Relaxed structures from a DFT study of a vacancy of O at the 180° domain wall on (010) in polar orthorhombic (Pca21) Hf0.5Zr0.5O2

They can include metastable forms and reference structures, such as a clean host or a free molecule. Learned potentials proposed many of the starting structures, and made any amorphous part.

The defect with the wall at one place (Hf28O111Zr28), relaxed in r2SCAN+rVV10:
167
Lattice="5.0629 5.2509 0 -5.0629 5.2509 0 0.001 0.0001 35.2089" pbc="T T T"
O -1.215 1.374 0.22
O -3.762 6.507 0.222
O 1.301 6.507 0.222
O -1.215 6.625 0.22
Hf 0.079 2.805 1.153
Zr -2.454 5.076 1.159
Zr 2.608 5.076 1.159
Hf 0.079 8.056 1.153
O -3.108 3.273 2.108
O 1.955 3.273 2.108
O -0.567 4.557 2.137
O -0.567 9.808 2.137
O -0.553 1.931 2.878
O -3.097 5.901 2.903
O 1.966 5.901 2.903
O -0.553 7.182 2.878
Zr -2.427 7.707 3.85
Zr 2.636 7.707 3.85
Hf 0.104 0.172 3.857
Hf 0.104 5.423 3.857
O -1.153 3.857 4.822
O -3.7 4.018 4.82
O 1.363 4.018 4.82
O -1.153 9.108 4.822
O -1.153 1.229 5.227
O -1.153 6.48 5.227
O -3.7 6.646 5.23
O 1.363 6.646 5.23
Hf 0.101 2.794 6.191
Zr -2.43 5.084 6.198
Zr 2.633 5.085 6.198
Hf 0.102 8.045 6.191
O -3.123 3.293 7.169
O 1.939 3.293 7.169
O -0.581 4.537 7.195
O -0.581 9.788 7.195
O -0.578 1.912 7.892
O -3.12 5.918 7.918
O 1.943 5.918 7.919
O -0.577 7.163 7.893
Hf 0.107 0.168 8.893
Hf 0.108 5.418 8.893
Zr -2.423 7.712 8.886
Zr 2.639 7.711 8.886
O -1.146 3.85 9.866
O -3.693 4.026 9.864
O 1.37 4.025 9.866
O -1.147 9.101 9.867
O -1.146 1.224 10.261
O -1.146 6.475 10.261
O -3.692 6.652 10.262
O 1.37 6.651 10.264
Hf 0.109 2.794 11.232
Zr -2.422 5.087 11.239
Zr 2.641 5.086 11.239
Hf 0.108 8.044 11.233
O -3.119 3.294 12.208
O 1.941 3.296 12.216
O -0.578 4.537 12.236
O -0.576 9.787 12.237
O -0.578 1.911 12.93
O -0.576 7.163 12.932
O -3.121 5.922 12.954
O 1.95 5.919 12.96
Hf 0.112 0.171 13.93
Hf 0.116 5.414 13.934
Zr -2.418 7.715 13.931
Zr 2.643 7.716 13.925
O -1.139 3.848 14.907
O -3.691 4.027 14.894
O 1.369 4.028 14.917
O -1.144 9.105 14.909
O -1.128 1.242 15.314
O -1.137 6.464 15.302
O -3.682 6.647 15.302
O 1.376 6.657 15.3
Hf 0.114 2.786 16.274
Zr -2.423 5.075 16.272
Zr 2.658 5.112 16.299
Hf 0.105 8.039 16.267
O -3.127 3.281 17.229
O 1.947 3.295 17.235
O -0.6 4.47 17.305
O -0.564 9.819 17.27
O -3.13 5.899 17.992
O 1.915 5.916 18.005
O -0.601 7.149 17.952
Hf 0.111 0.157 18.97
Hf 0.078 5.421 18.982
Zr -2.474 7.701 18.961
Zr 2.614 7.702 18.956
O -1.168 3.849 19.935
O -3.714 4.019 19.936
O 1.348 4.021 19.933
O -1.173 9.093 19.926
O -1.164 1.228 20.262
O -1.172 6.479 20.336
O -3.71 6.626 20.362
O 1.346 6.631 20.355
Hf 0.095 2.799 21.287
Zr -2.44 5.073 21.316
Zr 2.63 5.082 21.298
Hf 0.084 8.043 21.295
O -3.115 3.273 22.258
O 1.954 3.279 22.253
O -0.564 4.552 22.281
O -0.562 9.812 22.269
O -0.588 1.92 22.996
O 1.948 5.893 23.049
O -0.578 7.182 23.02
O -3.115 5.896 23.057
Hf 0.071 0.178 23.998
Hf 0.073 5.429 24
Zr -2.462 7.702 23.995
Zr 2.599 7.698 23.993
O 1.295 3.881 24.934
O -1.22 3.996 24.934
O 3.843 3.998 24.934
O 1.294 9.132 24.934
O -1.19 1.256 25.377
O 1.322 1.375 25.379
O -1.192 6.506 25.382
O 1.324 6.624 25.38
Hf 0.032 2.805 26.314
Zr -2.499 5.075 26.317
Zr 2.565 5.076 26.318
Hf 0.031 8.056 26.313
O -1.846 3.271 27.265
O -4.387 4.559 27.294
O 0.677 4.559 27.294
O -1.846 8.523 27.264
O 0.666 1.933 28.04
O 0.665 7.184 28.04
O -1.853 5.899 28.064
O 3.211 5.901 28.062
Hf 0.015 0.173 29.017
Hf 0.014 5.425 29.017
Zr -2.517 7.705 29.009
Zr 2.546 7.705 29.01
O 1.273 3.862 29.974
O -1.243 4.012 29.971
O 3.82 4.012 29.971
O 1.274 9.113 29.974
O -1.244 1.387 30.392
O -3.79 6.487 30.39
O 1.273 6.487 30.39
O -1.243 6.638 30.393
Hf 0.016 2.799 31.346
Hf 0.016 8.05 31.346
Zr -2.516 5.08 31.353
Zr 2.547 5.08 31.353
O -1.85 3.275 32.3
O -4.394 4.557 32.325
O 0.669 4.557 32.325
O -1.849 8.526 32.3
O 0.681 1.934 33.07
O -1.841 5.896 33.099
O 3.222 5.896 33.099
O 0.681 7.185 33.07
Hf 0.037 0.18 34.05
Hf 0.037 5.431 34.05
Zr -2.493 7.701 34.044
Zr 2.57 7.701 34.044
O -1.185 3.881 34.983
O -3.732 3.999 34.985
O 1.33 3.999 34.985
O -1.185 9.132 34.983
